Relaxed structures from a DFT study of a Si vacancy near the interface of HfO2/SiO2 on Si0.75Ge0.25(001) strained to Si

They can include metastable forms and reference structures, such as a clean host or a free molecule. Learned potentials proposed many of the starting structures, and made any amorphous part.

A periodic cell (Ge22H4Hf33O130Si99, charge -2), relaxed in r2SCAN:
288
Lattice="10.8885 0 0 0 10.8885 0 1.0626 -0.3853 38.1647" pbc="T T T"
O 2.822 2.719 0.039
O 8.291 8.089 0.091
Si 4.022 3.819 0.234
Si 9.45 9.23 0.213
Si 1.573 1.707 0.324
Si 1.97 7.017 0.305
Si 4.044 9.343 0.295
Si 7.18 6.944 0.403
Si 7.47 1.757 0.497
Si 9.11 3.521 0.493
Ge 2.794 0.01 1.547
Si 0.212 8.089 1.508
Si 8.474 -0.002 1.642
Si 5.641 2.721 1.614
Si 3.032 5.454 1.645
Ge 5.561 8.13 1.64
Ge 8.269 5.344 1.731
Ge 10.929 2.702 1.763
Si 4.259 1.324 2.951
Ge 1.524 4.153 3.011
Si 9.773 6.737 2.97
Si 1.488 9.471 2.979
Ge 6.99 9.558 2.989
Si 6.883 4.039 3.136
Si 4.306 6.748 3.117
Si 9.735 1.238 3.175
Si 5.576 -0.016 4.386
Ge 2.897 2.677 4.377
Si 8.308 2.653 4.428
Si 0.158 5.447 4.444
Si 2.878 8.139 4.375
Ge 8.368 8.098 4.368
Si 5.616 5.409 4.525
Si 0.219 10.785 4.48
Si 1.547 1.305 5.821
Si 6.941 1.309 5.765
Si 4.227 4.042 5.804
Si 9.685 4.032 5.789
Si 1.531 6.789 5.76
Si 7.004 6.765 5.843
Si 4.249 9.484 5.78
Si 9.705 9.46 5.793
Ge 8.311 -0.064 7.157
Si 2.927 -0.027 7.179
Ge 5.577 2.649 7.168
Si 11.048 2.672 7.171
Ge 2.864 5.417 7.173
Si 8.357 5.394 7.196
Si 5.616 8.13 7.184
Ge 11.032 8.075 7.181
Si 9.681 1.317 8.544
Si 4.256 1.289 8.606
Si 1.501 4.035 8.559
Ge 6.941 4.053 8.587
Si 9.693 6.717 8.61
Si 4.274 6.75 8.565
Ge 1.533 9.491 8.557
Si 6.964 9.466 8.59
Si 10.986 -0.072 9.904
Si 2.911 2.724 9.906
Si 8.304 8.073 9.948
Si 5.662 -0.032 9.975
Ge 8.305 2.628 9.992
Si 5.543 5.388 9.991
Si 11.064 5.371 9.974
Ge 2.927 8.105 9.985
Si 1.529 1.296 11.121
Si 9.635 4.082 11.308
Si 6.973 6.687 11.312
Si 9.653 9.445 11.326
Si 4.344 9.479 11.332
Si 4.257 3.979 11.423
Si 1.539 6.734 11.367
Si 6.893 1.336 11.466
Ge 2.935 0.051 12.541
Ge 11.008 2.566 12.491
Si 11.06 8.122 12.688
Si 8.269 10.754 12.736
Ge 8.143 5.239 12.802
Si 2.912 5.421 12.771
Ge 5.658 8.048 12.762
Si 5.761 2.87 12.905
Ge 1.355 4.017 13.93
Si 1.6 9.531 13.882
Si 9.618 1.3 13.975
Si 4.264 1.375 14.026
Si 9.631 6.804 13.968
Si 4.383 6.629 14.244
Ge 6.976 9.459 14.334
O 8.501 2.408 14.469
Si 2.561 2.486 15.219
Si 10.429 4.997 15.157
Si 0.464 0.171 15.305
Si 8.23 3.809 15.302
Si 3.274 8.632 15.325
Si 4.982 10.393 15.333
Si 6.248 5.362 15.474
Si 8.25 7.797 15.597
O 1.514 1.345 15.779
O 7.097 6.7 15.96
H 11.111 5.406 16.402
O 3.007 3.317 16.568
O 11.168 10.219 16.728
H 5.227 -0.127 16.764
O 8.026 3.028 16.783
O 2.477 8.604 16.823
O 5.434 5.021 16.889
O 8.924 8.071 17.113
Si 1.287 9.339 17.654
Si 2.608 3.405 18.115
O 1.103 4.017 18.337
O 9.992 5.926 18.302
Si 7.914 2.886 18.352
Si 5.357 4.626 18.418
Si 9.785 7.533 18.365
O 11.236 8.248 18.417
O 2.711 1.922 18.742
O 6.487 3.522 18.826
O 3.818 4.257 18.816
O 1.985 10.256 18.815
Si 10.577 4.556 18.94
O 7.72 1.39 18.95
O 9.333 3.477 18.955
O 5.837 5.778 19.491
Si 2.076 0.756 19.628
O 9.004 7.822 19.813
O 0.569 1.272 20.006
O 6.709 10.101 20.094
Si 7.587 0.574 20.33
O 10.865 4.878 20.498
O 9.143 0.25 20.72
Si 6.376 5.264 20.941
O 2.926 0.588 21.003
Si 10.433 1.061 21.204
O 7.839 4.651 21.25
Si 9.205 8.043 21.399
Hf 6.024 8.824 21.399
O 5.301 4.21 21.595
O 7.036 1.302 21.677
O 6.374 6.71 21.712
O 3.259 5.798 21.822
O 10.362 9.007 21.806
O 10.08 2.455 22.046
Hf 9.725 4.508 21.98
O 4.181 8.27 22.082
O 7.849 8.615 22.215
O 2.849 3.185 22.301
Si 3.896 4.4 22.33
O 9.345 6.638 22.271
O 1.575 7.748 22.305
O 11.146 0.339 22.481
Si 3.032 7.222 22.531
O 5.446 10.292 22.678
Hf 3.128 1.071 22.89
O 11.296 4.85 23.324
Hf 0.725 9.28 23.287
O 2.623 9.997 23.443
Hf 7.585 6.658 23.481
Hf 6.593 0.904 23.581
O 4.896 1.966 23.685
O 1.616 1.865 23.906
O 3.856 4.617 23.998
O 6.481 5.025 23.987
Hf 10.46 1.584 24.087
O 8.424 2.015 24.109
O 8.87 4.896 24.11
O 3.356 7.225 24.206
O 5.896 7.631 24.244
Hf 4.481 9.223 24.248
Hf 1.86 3.872 24.329
O 11.48 7.868 24.819
O 10.648 -0.244 24.873
Hf 10.438 6.076 24.878
O 8.734 7.482 24.948
O 6.25 10.2 24.987
Hf 5.05 5.943 25.142
O 3.736 0.365 25.221
Hf 7.517 3.628 25.159
O 11.005 3.098 25.414
O 6.59 1.708 25.64
O 1.385 5.516 25.629
Hf 4.55 2.216 25.83
O 2.732 3.044 26.055
O 5.6 4.031 26.098
Hf 2.177 7.35 26.157
O 3.734 8.806 26.165
O 6.708 6.295 26.492
O 3.769 6.045 26.663
O 8.623 9.789 26.661
O 9.794 6.019 26.757
Hf 6.845 -0.209 26.852
Hf 8.306 7.606 26.931
Hf 10.543 10.443 26.925
O 1.472 0.797 26.994
O 1.299 9.146 27.02
Hf 3.045 10.501 27.047
O 8.006 3.775 27.056
O 9.935 1.47 27.179
Hf 0.951 2.736 27.299
O 4.71 0.935 27.49
O 6.491 8.87 27.686
Hf 6.517 4.932 28.044
O 1.965 6.935 28.223
O 9.982 7.963 28.173
O 7.271 1.158 28.306
O 10.397 3.93 28.346
Hf 8.886 2.511 28.52
O 2.24 3.818 28.466
O 4.906 3.711 28.629
Hf 3.392 5.492 28.645
O 8.033 6.183 28.706
Hf 9.963 5.869 28.895
O 5.231 6.424 28.994
O 2.788 9.744 29.019
O 10.632 10.352 29.011
Hf 0.842 8.526 29.125
Hf 5.602 1.897 29.338
O 0.925 1.885 29.49
O 7.303 3.472 29.548
Hf 5.761 8.366 29.518
O 5.421 10.524 29.815
O 3.727 1.529 30.025
Hf 2.359 2.988 30.338
O 11.079 6.943 30.256
O 9.279 1.885 30.413
O 2.904 5.129 30.527
O 7.376 8.219 30.493
Hf 10.902 0.501 30.725
Hf 3.618 10.389 30.672
O 9.537 4.67 30.881
O 4.413 8.496 31.033
O 0.906 9.368 31.033
O 5.848 2.51 31.381
Hf 7.928 3.245 31.54
O 1.946 0.859 31.734
O 1.052 3.692 31.795
Si 10.571 4.504 32.103
Si 7.705 8.404 32.065
O 3.499 3.385 32.207
O 7.063 4.93 32.202
O 9.165 7.838 32.322
Hf 11.157 7.874 32.293
O 9.878 0.096 32.412
O 2.385 7.219 32.399
O 7.46 9.951 32.438
Hf 2.508 5.187 32.604
Si 4.827 2.603 32.656
O 7.8 1.699 32.758
O 11.227 5.816 32.766
O 3.197 9.837 32.844
O 6.497 7.589 32.883
O 4.252 1.111 33
Si 8.404 0.242 33.059
Si 2.736 0.476 33.13
O 4.716 5.947 33.068
Hf 4.042 7.953 33.108
O 9.745 3.581 33.193
Si 6.365 5.937 33.221
O 5.426 3.312 33.994
O 11.166 8.721 34.08
O 1.9 0.775 34.437
O 2.441 5.179 34.556
O 7.168 5.83 34.632
O 8.252 0.05 34.676
Si 9.961 3.419 34.865
O 3.406 7.588 34.956
O 11.492 2.874 35.184
O 3.468 2.521 35.446
O 8.766 2.485 35.381
O 9.616 4.899 35.394
O 9.237 7.449 35.367
Si 5.096 2.776 35.525
Si 10.734 8.12 35.515
O 6.175 1.538 35.626
Si 1.936 1.945 35.577
Si 8.465 6.043 35.607
Si 2.427 6.424 35.593
Si 7.788 1.216 35.7
O 11.802 6.95 35.83
O 5.426 3.754 36.781
O 10.796 9.173 36.771
O 1.835 1.239 37.021
O 2.814 5.834 37.052
O 7.841 5.953 37.094
O 8.106 0.742 37.192
H 5.757 9.526 37.245
H 10.648 3.548 37.321
O 3.994 7.86 37.965

A periodic cell (Ge22H4Hf33O130Si99, charge -4), relaxed in r2SCAN:
288
Lattice="10.8885 0 0 0 10.8885 0 1.0626 -0.3853 38.1647" pbc="T T T"
O 2.807 2.795 0.117
O 8.268 8.161 0.135
Si 4.019 3.887 0.247
Si 9.441 9.289 0.205
Si 1.963 7.075 0.296
Si 4.034 9.412 0.293
Si 1.562 1.776 0.369
Si 7.159 7.007 0.403
Si 7.467 1.811 0.497
Si 9.107 3.584 0.501
Si 0.206 8.153 1.502
Ge 2.793 0.076 1.558
Si 8.482 0.067 1.649
Si 5.643 2.788 1.616
Ge 5.551 8.203 1.643
Ge 8.261 5.411 1.726
Si 3.032 5.531 1.652
Ge 10.915 2.779 1.795
Si 4.259 1.394 2.951
Ge 1.522 4.237 3.017
Si 9.766 6.807 2.963
Si 1.479 9.537 2.975
Ge 6.984 9.632 2.983
Si 6.88 4.111 3.131
Si 4.298 6.827 3.123
Si 9.723 1.312 3.193
Si 5.573 0.06 4.384
Si 8.298 2.737 4.436
Ge 2.894 2.752 4.37
Si 0.155 5.53 4.444
Si 2.87 8.218 4.376
Ge 8.361 8.17 4.358
Si 0.218 -0.031 4.475
Si 5.616 5.483 4.516
Si 1.545 1.382 5.812
Si 6.928 1.393 5.761
Si 4.223 4.121 5.79
Si 9.688 4.116 5.787
Si 7.002 6.835 5.833
Si 1.522 6.876 5.761
Si 9.697 9.537 5.777
Si 4.242 9.563 5.776
Ge 8.307 0.02 7.131
Si 2.921 0.057 7.175
Ge 5.564 2.733 7.161
Si 11.049 2.749 7.161
Ge 2.862 5.495 7.154
Si 8.369 5.485 7.193
Si 5.611 8.199 7.164
Ge 11.025 8.171 7.175
Si 9.68 1.388 8.525
Si 1.502 4.12 8.542
Si 4.271 6.823 8.548
Si 6.96 9.545 8.549
Si 4.239 1.38 8.602
Ge 6.957 4.125 8.562
Si 9.693 6.827 8.613
Ge 1.521 9.585 8.557
Si 5.654 0.031 9.926
Si 10.979 0.027 9.916
Si 2.9 2.821 9.909
Si 11.068 5.461 9.949
Si 8.306 8.208 9.941
Ge 8.303 2.685 9.973
Si 5.581 5.478 9.952
Ge 2.907 8.175 9.959
Si 1.482 1.43 11.14
Si 9.611 4.189 11.253
Si 6.993 6.8 11.273
Si 4.32 9.565 11.275
Si 6.881 1.366 11.426
Si 4.322 4.058 11.372
Si 1.532 6.809 11.366
Si 9.634 9.577 11.367
Ge 2.907 0.127 12.489
Ge 10.954 2.73 12.514
Ge 8.092 5.284 12.738
Si 3.009 5.515 12.701
Ge 5.645 8.156 12.697
Si 11.002 8.175 12.69
Si 8.251 0.007 12.828
Si 5.788 2.883 12.844
Si 1.556 9.622 13.814
Ge 1.508 4.109 13.852
Si 4.296 1.382 13.962
Si 9.577 6.8 13.955
Si 9.547 1.544 14.067
Si 4.411 6.76 14.216
Ge 6.956 9.445 14.357
Si 2.624 2.515 15.139
Si 0.427 0.295 15.215
Si 10.857 5.297 15.169
Si 3.215 8.717 15.269
Si 4.968 10.429 15.321
Si 8.483 3.289 15.434
O 7.194 4.334 15.498
Si 6.378 5.78 15.552
Si 8.056 7.587 15.599
O 1.525 1.421 15.692
O 9.799 4.196 15.832
H 0.732 5.96 16.254
O 3.09 3.358 16.462
O 11.07 10.302 16.591
H 5.185 -0.047 16.741
O 8.16 2.27 16.682
O 2.355 8.641 16.715
O 5.537 5.643 16.973
O 8.665 7.827 17.159
Si 1.163 9.4 17.535
Si 2.667 3.45 18.015
Si 7.914 2.701 18.22
O 1.143 4.029 18.204
O 10.084 5.894 18.234
O 6.517 3.525 18.262
Si 5.45 4.739 18.302
O 11.077 8.323 18.252
Si 9.711 7.46 18.357
O 2.749 1.964 18.631
O 3.903 4.325 18.635
O 9.306 3.437 18.672
O 1.886 10.329 18.65
Si 10.574 4.468 18.831
O 7.605 1.418 19.125
Si 2.089 0.794 19.512
O 5.991 5.627 19.541
O 9.055 7.733 19.848
O 0.617 1.344 19.965
O 6.806 9.989 20.113
Si 7.656 0.458 20.415
O 10.794 4.654 20.412
O 9.258 0.181 20.637
O 2.998 0.525 20.813
Si 6.423 5.125 21.022
Si 10.527 0.997 21.187
O 7.858 4.424 21.223
Hf 6.044 8.709 21.411
Si 9.229 7.935 21.459
O 4.177 8.095 21.543
O 5.291 4.081 21.571
O 3.225 5.684 21.75
O 7.156 1.126 21.79
O 6.435 6.563 21.775
O 10.349 8.92 21.927
Hf 9.733 4.396 21.997
O 10.107 2.337 22.068
O 2.83 3.096 22.188
O 9.363 6.493 22.247
O 1.652 7.74 22.222
Si 3.871 4.309 22.28
O 7.88 8.473 22.257
O 11.34 0.266 22.393
Si 3.123 7.183 22.355
Hf 3.09 1.006 22.721
O 5.49 10.089 22.724
O 11.303 4.744 23.288
Hf 0.837 9.203 23.299
O 2.772 9.962 23.439
O 4.804 1.723 23.617
Hf 7.614 6.594 23.567
Hf 6.608 0.761 23.67
O 1.69 1.78 23.912
O 3.858 4.509 23.943
O 6.481 4.927 23.966
O 3.514 7.21 24.001
Hf 10.508 1.509 24.107
O 8.882 4.808 24.127
O 8.471 1.917 24.172
Hf 1.878 3.795 24.322
O 5.955 7.567 24.284
Hf 4.544 9.198 24.421
O 11.559 7.802 24.809
Hf 10.472 5.991 24.86
O 8.856 7.413 24.933
O 10.781 10.585 24.865
O 6.421 10.062 25.014
Hf 5.051 5.854 25.119
Hf 7.497 3.542 25.185
O 3.985 0.129 25.446
O 11.034 2.992 25.409
O 6.523 1.669 25.579
O 1.434 5.436 25.551
Hf 4.508 2.156 25.844
O 2.705 3.017 26.047
O 5.564 3.954 26.095
Hf 2.152 7.243 26.235
O 3.699 8.586 26.181
O 6.802 6.171 26.422
O 3.754 5.937 26.634
O 8.765 9.697 26.692
O 9.94 5.915 26.758
Hf 10.643 10.383 26.947
Hf 6.796 10.479 26.95
Hf 8.457 7.56 26.954
O 1.63 0.718 27.146
O 7.993 3.688 27.074
O 1.373 9.062 27.122
O 10.019 1.397 27.206
Hf 3.267 10.326 27.218
Hf 1.01 2.616 27.329
O 4.562 1.266 27.628
O 6.891 8.576 27.762
Hf 6.567 4.97 28.064
O 1.938 6.809 28.25
O 10.087 7.839 28.224
O 7.242 1.083 28.287
O 10.406 3.82 28.385
Hf 8.871 2.41 28.499
O 2.259 3.75 28.503
O 4.938 3.854 28.741
Hf 3.475 5.428 28.674
O 8.14 6.064 28.733
Hf 10.066 5.772 28.906
O 5.212 6.53 28.912
O 10.669 10.277 29.041
Hf 0.897 8.463 29.186
O 2.885 9.606 29.189
Hf 5.577 1.89 29.341
Hf 5.604 8.564 29.316
O 0.91 1.84 29.585
O 7.303 3.397 29.554
O 5.421 -0.2 29.987
O 3.705 1.578 30.153
O 11.129 6.872 30.331
O 9.238 1.81 30.423
Hf 2.323 2.987 30.386
O 7.223 8.38 30.406
O 2.886 5.13 30.554
Hf 10.873 0.45 30.751
Hf 3.631 10.443 30.811
O 9.537 4.616 30.931
O 4.465 8.569 31.138
O 0.866 9.342 31.093
O 5.832 2.546 31.437
Hf 7.905 3.217 31.522
O 1.901 0.836 31.836
O 1.043 3.716 31.869
Si 7.615 8.459 31.948
Si 10.55 4.5 32.168
O 7.083 4.92 32.228
O 9.093 7.893 32.205
O 3.468 3.408 32.278
Hf 11.076 7.854 32.285
O 2.365 7.229 32.424
O 9.855 0.088 32.471
O 7.408 9.974 32.479
Hf 2.484 5.212 32.612
Si 4.801 2.622 32.686
O 7.795 1.72 32.819
O 6.493 7.59 32.847
O 11.168 5.822 32.85
O 3.184 9.847 32.971
Si 8.374 0.244 33.082
O 4.214 1.14 33.08
O 4.716 5.945 33.089
Hf 4.054 7.961 33.07
Si 2.703 0.48 33.217
Si 6.367 5.956 33.199
O 9.748 3.573 33.271
O 5.408 3.326 34.037
O 11.124 8.726 34.087
O 1.879 0.796 34.534
O 2.419 5.198 34.589
O 7.154 5.863 34.64
O 8.217 0.061 34.717
Si 9.942 3.439 34.915
O 3.42 7.612 34.987
O 11.473 2.91 35.277
O 9.23 7.465 35.413
O 8.762 2.499 35.467
O 3.453 2.555 35.535
O 9.581 4.91 35.47
Si 10.729 8.138 35.518
Si 1.919 1.988 35.632
Si 5.081 2.809 35.551
Si 8.438 6.069 35.613
Si 2.435 6.464 35.587
Si 7.768 1.232 35.724
O 6.156 1.573 35.704
O 11.81 6.995 35.888
O 5.415 3.802 36.809
O 10.776 9.215 36.775
O 1.815 1.292 37.094
O 2.818 5.875 37.07
O 7.802 6.014 37.113
O 8.085 0.751 37.23
H 5.748 9.598 37.25
H 10.686 3.632 37.357
O 3.98 7.932 37.989

A periodic cell (Ge22H4Hf33O130Si99, charge -4), relaxed in r2SCAN:
288
Lattice="10.8885 0 0 0 10.8885 0 1.0626 -0.3853 38.1647" pbc="T T T"
O 2.791 2.779 0.128
O 8.251 8.149 0.148
Si 9.426 9.275 0.216
Si 4.003 3.87 0.259
Si 1.947 7.062 0.3
Si 4.019 9.401 0.323
Si 1.543 1.762 0.375
Si 7.142 6.993 0.411
Si 7.448 1.797 0.504
Si 9.087 3.568 0.521
Si 0.187 8.133 1.515
Ge 2.769 0.062 1.581
Si 5.623 2.767 1.631
Si 8.459 0.05 1.661
Ge 8.236 5.395 1.745
Si 3.009 5.513 1.663
Ge 5.534 8.181 1.666
Ge 10.895 2.756 1.812
Si 4.238 1.378 2.974
Ge 1.501 4.217 3.035
Si 9.745 6.789 2.981
Si 1.456 9.516 2.997
Ge 6.966 9.615 3.005
Si 4.274 6.803 3.143
Si 9.698 1.291 3.214
Si 6.854 4.09 3.151
Si 5.551 0.039 4.408
Ge 2.872 2.734 4.395
Si 2.846 8.195 4.401
Ge 8.344 8.152 4.382
Si 8.271 2.715 4.461
Si 0.132 5.509 4.465
Si 5.587 5.457 4.542
Si 0.192 10.833 4.502
Si 1.521 1.359 5.836
Si 6.9 1.371 5.793
Si 4.196 4.096 5.827
Si 9.661 4.095 5.811
Si 1.498 6.851 5.79
Si 4.221 9.54 5.8
Si 9.676 9.512 5.815
Si 6.979 6.813 5.851
Si 2.898 0.032 7.202
Ge 8.281 -0.002 7.167
Ge 5.533 2.705 7.205
Si 11.02 2.723 7.185
Ge 2.83 5.469 7.194
Si 8.342 5.465 7.218
Ge 11.004 8.141 7.217
Si 5.591 8.176 7.189
Si 9.657 1.367 8.561
Si 1.46 4.088 8.58
Ge 6.933 4.106 8.592
Si 4.252 6.8 8.573
Si 6.936 9.518 8.585
Ge 1.504 9.563 8.594
Si 4.204 1.345 8.651
Si 9.665 6.793 8.655
Si 5.632 -0.002 9.975
Si 10.955 0.001 9.954
Ge 8.285 2.676 10.005
Si 2.841 2.78 9.952
Si 11.021 5.413 10.006
Si 5.553 5.456 9.984
Ge 2.901 8.152 9.992
Si 8.285 8.185 9.98
Si 1.421 1.402 11.22
Si 9.56 4.155 11.349
Si 6.976 6.772 11.307
Si 4.306 9.531 11.339
Si 6.869 1.358 11.45
Si 4.272 4.027 11.382
Si 1.511 6.782 11.372
Si 9.617 9.558 11.408
Ge 2.882 0.098 12.537
Ge 10.871 2.672 12.638
Si 2.951 5.468 12.715
Si 11.012 8.15 12.706
Si 5.741 2.864 12.846
Ge 8.034 5.271 12.823
Ge 5.655 8.115 12.762
Si 8.244 0.018 12.861
Ge 1.47 4.064 13.904
Si 1.567 9.561 13.868
Si 4.281 1.359 13.998
Si 9.608 6.776 13.969
Si 4.38 6.67 14.214
Si 9.497 1.458 14.265
Ge 6.983 9.479 14.369
Si 2.612 2.485 15.184
Si 10.817 5.245 15.223
Si 0.452 0.204 15.305
Si 3.256 8.642 15.286
Si 4.973 10.394 15.336
O 7.059 4.098 15.524
Si 6.116 5.465 15.571
Si 8.268 7.793 15.621
O 1.522 1.375 15.725
Si 8.417 3.179 15.777
O 9.728 4.176 15.899
O 7.106 6.696 15.946
H 0.702 5.905 16.301
O 3.057 3.34 16.507
O 11.172 10.222 16.701
H 5.167 -0.089 16.763
O 2.454 8.565 16.757
O 5.22 5.269 16.925
O 8.921 8.056 17.13
Si 1.283 9.306 17.613
Si 7.948 2.697 18.086
Si 2.607 3.374 18.054
O 1.101 3.995 18.221
O 10.021 5.89 18.214
O 6.462 3.365 18.309
Si 5.352 4.547 18.349
Si 9.805 7.487 18.372
O 11.251 8.208 18.36
O 2.67 1.854 18.568
O 9.306 3.413 18.703
O 2.004 10.208 18.745
O 3.832 4.152 18.803
Si 10.545 4.48 18.835
O 7.733 1.309 18.908
Si 2.094 0.721 19.537
O 5.969 5.539 19.471
O 9.086 7.772 19.826
O 0.6 1.236 19.944
O 6.778 10.005 20.049
Si 7.641 0.48 20.307
O 10.786 4.715 20.403
O 9.217 0.176 20.656
O 3.015 0.562 20.843
Si 6.423 5.131 20.978
Si 10.5 0.983 21.178
O 7.86 4.445 21.211
Si 9.238 7.963 21.437
Hf 6.043 8.743 21.376
O 5.301 4.102 21.576
O 4.179 8.132 21.563
O 7.094 1.194 21.652
O 3.241 5.713 21.745
O 6.442 6.59 21.693
O 10.36 8.937 21.916
O 10.121 2.358 22.021
Hf 9.729 4.408 21.984
O 2.831 3.129 22.201
O 9.361 6.518 22.223
O 1.651 7.753 22.224
O 7.88 8.505 22.218
Si 3.881 4.337 22.279
O 11.298 0.277 22.408
Si 3.124 7.207 22.358
Hf 3.118 1.035 22.742
O 5.492 10.142 22.68
O 11.304 4.766 23.271
Hf 0.838 9.225 23.295
O 2.771 9.981 23.422
Hf 7.614 6.619 23.517
Hf 6.623 0.816 23.583
O 4.834 1.783 23.589
O 1.688 1.799 23.896
O 3.865 4.541 23.942
O 6.484 4.966 23.95
O 3.511 7.233 24.006
Hf 10.513 1.527 24.084
O 8.47 1.945 24.1
O 8.885 4.828 24.096
O 5.958 7.602 24.231
Hf 1.88 3.819 24.304
Hf 4.556 9.237 24.387
Hf 10.471 6.014 24.84
O 11.549 7.828 24.803
O 8.842 7.426 24.903
O 10.787 10.612 24.861
O 6.422 10.121 24.962
Hf 5.058 5.897 25.105
Hf 7.501 3.571 25.159
O 3.973 0.18 25.402
O 11.035 3.016 25.391
O 6.538 1.706 25.53
O 1.435 5.465 25.533
Hf 4.524 2.196 25.822
O 2.712 3.039 26.027
O 5.577 3.992 26.084
O 3.709 8.627 26.15
Hf 2.161 7.274 26.211
O 6.791 6.218 26.413
O 3.76 5.968 26.62
O 9.932 5.939 26.736
O 8.77 9.72 26.657
Hf 8.456 7.588 26.929
Hf 10.647 10.405 26.935
Hf 6.806 10.515 26.905
O 7.997 3.717 27.049
O 1.633 0.746 27.134
O 1.383 9.09 27.103
O 10.02 1.421 27.191
Hf 3.276 10.362 27.187
Hf 1.013 2.643 27.31
O 4.573 1.298 27.599
O 6.897 8.617 27.742
Hf 6.565 4.996 28.042
O 1.941 6.837 28.229
O 10.093 7.867 28.198
O 7.241 1.112 28.255
O 10.407 3.847 28.368
Hf 8.872 2.437 28.48
O 2.261 3.776 28.485
O 4.939 3.881 28.725
Hf 3.475 5.456 28.658
O 8.14 6.09 28.714
Hf 10.066 5.801 28.883
O 5.213 6.56 28.896
O 10.672 10.299 29.028
Hf 0.903 8.486 29.168
O 2.897 9.631 29.162
Hf 5.58 1.914 29.323
Hf 5.609 8.594 29.295
O 7.302 3.418 29.537
O 0.91 1.866 29.573
O 5.423 -0.175 29.964
O 3.707 1.602 30.131
O 11.126 6.899 30.312
O 9.236 1.828 30.403
Hf 2.326 3.012 30.369
O 7.222 8.401 30.391
O 2.886 5.155 30.539
Hf 10.875 0.473 30.736
Hf 3.631 10.465 30.791
O 9.537 4.632 30.926
O 4.47 8.595 31.125
O 0.876 9.364 31.078
O 5.834 2.564 31.427
Hf 7.906 3.236 31.506
O 1.904 0.859 31.822
O 1.047 3.737 31.858
Si 7.617 8.48 31.934
Si 10.553 4.519 32.161
O 7.085 4.935 32.225
O 9.096 7.916 32.187
O 3.474 3.432 32.262
Hf 11.078 7.878 32.272
O 2.367 7.252 32.411
O 9.859 0.106 32.456
O 7.41 9.995 32.464
Hf 2.487 5.233 32.599
Si 4.803 2.643 32.677
O 7.804 1.74 32.806
O 11.171 5.845 32.835
O 6.499 7.608 32.836
O 3.183 9.868 32.958
Si 8.378 0.263 33.069
O 4.212 1.162 33.069
O 4.718 5.967 33.076
Hf 4.055 7.983 33.057
Si 2.702 0.501 33.203
Si 6.369 5.976 33.191
O 9.76 3.591 33.27
O 5.401 3.34 34.037
O 11.113 8.735 34.086
O 1.876 0.811 34.522
O 2.423 5.211 34.576
O 7.149 5.879 34.637
O 8.221 0.075 34.704
Si 9.944 3.45 34.915
O 3.422 7.625 34.977
O 11.473 2.92 35.286
O 9.225 7.47 35.418
O 8.762 2.508 35.463
O 3.45 2.557 35.54
O 9.577 4.919 35.473
Si 10.724 8.142 35.517
Si 1.915 1.991 35.633
Si 5.077 2.813 35.551
Si 8.431 6.075 35.616
Si 2.438 6.475 35.578
Si 7.769 1.241 35.718
O 6.157 1.579 35.693
O 11.811 7.003 35.878
O 5.405 3.791 36.823
O 10.766 9.206 36.788
O 1.808 1.286 37.092
O 2.815 5.879 37.062
O 7.791 6.012 37.114
O 8.081 0.755 37.224
H 5.739 9.592 37.285
H 10.665 3.617 37.376
O 3.966 7.924 38.008
